Relaxed structures from a DFT study of SiCl4 adsorbed on GaN(0001), with H on three in four of the top Ga atoms

They can include metastable forms and reference structures, such as a clean host or a free molecule. Learned potentials proposed many of the starting structures, and made any amorphous part.

A slab (Cl4Ga48H18N48Si), relaxed in r2SCAN+rVV10 with the first 57 atoms held:
119
Lattice="11.0056 0 0 -5.5028 9.5311 0 0 0 32" pbc="T T F"
H 1.828 0.011 5
H -0.904 1.589 5
H 1.828 3.166 5
H 7.331 3.188 5
H 4.598 4.766 5
H 7.331 6.343 5
H 1.828 6.365 5
H -0.904 7.943 5
H 1.828 9.52 5
N 7.339 0.003 6.02
N 4.586 1.589 5.953
N 10.085 1.589 6.02
N 1.836 3.18 6.02
N 7.339 3.174 6.02
N -0.917 4.766 5.953
N 4.582 4.766 6.02
N -3.667 6.357 6.02
N 1.836 6.351 6.02
N -0.921 7.943 6.02
N 4.586 7.943 5.953
N -3.667 9.528 6.02
Ga 3.708 0.068 6.603
Ga 0.917 1.589 6.64
Ga 6.341 1.589 6.603
Ga 3.708 3.109 6.603
Ga -1.795 3.245 6.603
Ga 0.839 4.766 6.603
Ga 6.42 4.766 6.64
Ga -1.795 6.286 6.603
Ga 3.708 6.422 6.603
Ga 0.917 7.943 6.64
Ga 6.341 7.943 6.603
Ga 3.708 9.463 6.603
N 3.668 0 8.559
N 9.171 0 8.559
N 0.917 1.589 8.559
N 6.42 1.589 8.559
N -1.834 3.177 8.559
N 3.668 3.177 8.559
N 0.917 4.766 8.559
N 6.42 4.766 8.559
N -1.834 6.354 8.559
N 3.668 6.354 8.559
N -4.586 7.943 8.559
N 0.917 7.943 8.559
Ga 1.834 0 9.197
Ga 7.337 0 9.197
Ga -0.917 1.589 9.197
Ga 4.586 1.589 9.197
Ga 1.834 3.177 9.197
Ga 7.337 3.177 9.197
Ga -0.917 4.766 9.197
Ga 4.586 4.766 9.197
Ga -3.668 6.354 9.197
Ga 1.834 6.354 9.197
Ga -0.917 7.943 9.197
Ga 4.586 7.943 9.197
N -0.904 1.59 11.138
N 4.579 1.587 11.149
N 1.837 3.169 11.132
N 7.325 3.19 11.128
N 4.588 4.773 11.133
N 1.838 6.352 11.135
N 7.33 6.358 11.136
N -0.914 7.943 11.134
N 4.588 7.937 11.147
N -3.676 9.529 11.137
N -0.916 4.769 11.158
N 1.839 9.526 11.156
Ga 6.421 1.607 11.746
Ga 0.934 1.586 11.822
Ga 3.665 3.2 11.785
Ga 9.151 3.162 11.754
Ga 0.948 4.758 11.778
Ga 6.411 4.781 11.823
Ga 3.669 6.349 11.82
Ga -1.856 6.375 11.776
Ga -4.584 7.942 11.825
Ga 0.91 7.917 11.785
Ga -1.852 9.516 11.784
Ga 3.699 9.53 11.771
N 9.194 0.023 13.748
N 0.929 1.587 13.743
N 6.426 1.603 13.726
N 3.67 3.185 13.724
N 9.137 3.173 13.705
N 0.94 4.751 13.736
N 6.415 4.776 13.732
N 3.652 6.343 13.745
N -1.837 6.374 13.737
N 0.919 7.928 13.733
N -1.843 9.508 13.727
N 6.419 7.941 13.755
Ga -0.913 4.763 14.032
Ga 4.564 1.582 14.144
Ga 1.843 9.523 14.109
Ga -0.888 1.625 14.386
Ga 4.59 7.915 14.393
Ga 1.846 3.156 14.499
Ga 7.317 3.228 14.481
Ga 4.596 4.772 14.491
Ga 1.847 6.342 14.505
Ga 7.315 6.349 14.499
Ga -0.914 7.944 14.465
Ga -3.686 9.523 14.502
H 1.901 0.01 16.044
H 7.28 3.147 16.022
H 1.949 3.199 16.038
H 4.586 4.707 16.034
H -3.601 6.32 16.043
H 1.7 6.337 16.043
H -0.859 7.97 16.018
H 7.137 0.164 16.149
Cl -0.917 1.989 16.532
Cl 4.387 7.984 16.562
Cl 4.651 1.506 16.733
Si 6.307 0.399 17.381
H 0.327 8.676 17.964
Cl 7.323 1.498 18.712

A slab (Ga48H18N48), relaxed in r2SCAN+rVV10 with the first 57 atoms held:
114
Lattice="11.0056 0 0 -5.5028 9.5311 0 0 0 28" pbc="T T F"
H 1.828 0.011 5
H -0.904 1.589 5
H 1.828 3.166 5
H 7.331 3.188 5
H 4.598 4.766 5
H 7.331 6.343 5
H 1.828 6.365 5
H -0.904 7.943 5
H 1.828 9.52 5
N 7.339 0.003 6.02
N 4.586 1.589 5.953
N 10.085 1.589 6.02
N 1.836 3.18 6.02
N 7.339 3.174 6.02
N -0.917 4.766 5.953
N 4.582 4.766 6.02
N -3.667 6.357 6.02
N 1.836 6.351 6.02
N -0.921 7.943 6.02
N 4.586 7.943 5.953
N -3.667 9.528 6.02
Ga 3.708 0.068 6.603
Ga 0.917 1.589 6.64
Ga 6.341 1.589 6.603
Ga 3.708 3.109 6.603
Ga -1.795 3.245 6.603
Ga 0.839 4.766 6.603
Ga 6.42 4.766 6.64
Ga -1.795 6.286 6.603
Ga 3.708 6.422 6.603
Ga 0.917 7.943 6.64
Ga 6.341 7.943 6.603
Ga 3.708 9.463 6.603
N 3.668 0 8.559
N 9.171 0 8.559
N 0.917 1.589 8.559
N 6.42 1.589 8.559
N -1.834 3.177 8.559
N 3.668 3.177 8.559
N 0.917 4.766 8.559
N 6.42 4.766 8.559
N -1.834 6.354 8.559
N 3.668 6.354 8.559
N -4.586 7.943 8.559
N 0.917 7.943 8.559
Ga 1.834 0 9.197
Ga 7.337 0 9.197
Ga -0.917 1.589 9.197
Ga 4.586 1.589 9.197
Ga 1.834 3.177 9.197
Ga 7.337 3.177 9.197
Ga -0.917 4.766 9.197
Ga 4.586 4.766 9.197
Ga -3.668 6.354 9.197
Ga 1.834 6.354 9.197
Ga -0.917 7.943 9.197
Ga 4.586 7.943 9.197
N 1.824 0 11.134
N 7.345 0.001 11.132
N -0.911 1.579 11.134
N 1.832 3.164 11.134
N 7.333 3.184 11.131
N 4.597 4.765 11.132
N 7.325 6.355 11.134
N -0.918 7.946 11.13
N 4.592 7.95 11.135
N 4.586 1.588 11.164
N -0.926 4.764 11.164
N 1.839 6.362 11.162
Ga 0.928 4.742 11.732
Ga 0.912 1.575 11.83
Ga 6.451 1.591 11.777
Ga 9.155 3.136 11.775
Ga 3.66 3.203 11.778
Ga 6.426 4.769 11.83
Ga -1.864 6.382 11.774
Ga 3.717 6.362 11.774
Ga 6.416 7.946 11.828
Ga 0.903 7.979 11.78
Ga -1.862 9.511 11.778
Ga 3.678 9.526 11.826
N 9.171 0.004 13.739
N 0.919 1.589 13.74
N 6.446 1.59 13.734
N 3.654 3.19 13.735
N 9.156 3.155 13.731
N 0.924 4.751 13.746
N 6.416 4.768 13.74
N 3.697 6.345 13.73
N -1.847 6.381 13.729
N -4.586 7.944 13.742
N 0.909 7.964 13.732
N -1.838 9.503 13.737
Ga 4.59 1.581 14.011
Ga -0.951 4.766 14.008
Ga 1.856 6.375 14.011
Ga 7.372 0.008 14.495
Ga -0.904 1.568 14.49
Ga 1.835 3.123 14.503
Ga 7.322 3.205 14.494
Ga 4.609 4.76 14.494
Ga 7.302 6.361 14.491
Ga -0.914 7.939 14.497
Ga 4.599 7.969 14.488
Ga -3.694 9.525 14.491
H 1.879 0.023 16.037
H -0.922 1.631 16.036
H 1.836 3.229 16.046
H 7.343 3.165 16.04
H 4.55 4.744 16.04
H -3.623 6.335 16.036
H -0.88 7.907 16.043
H 4.546 7.911 16.034
H 1.789 9.514 16.04
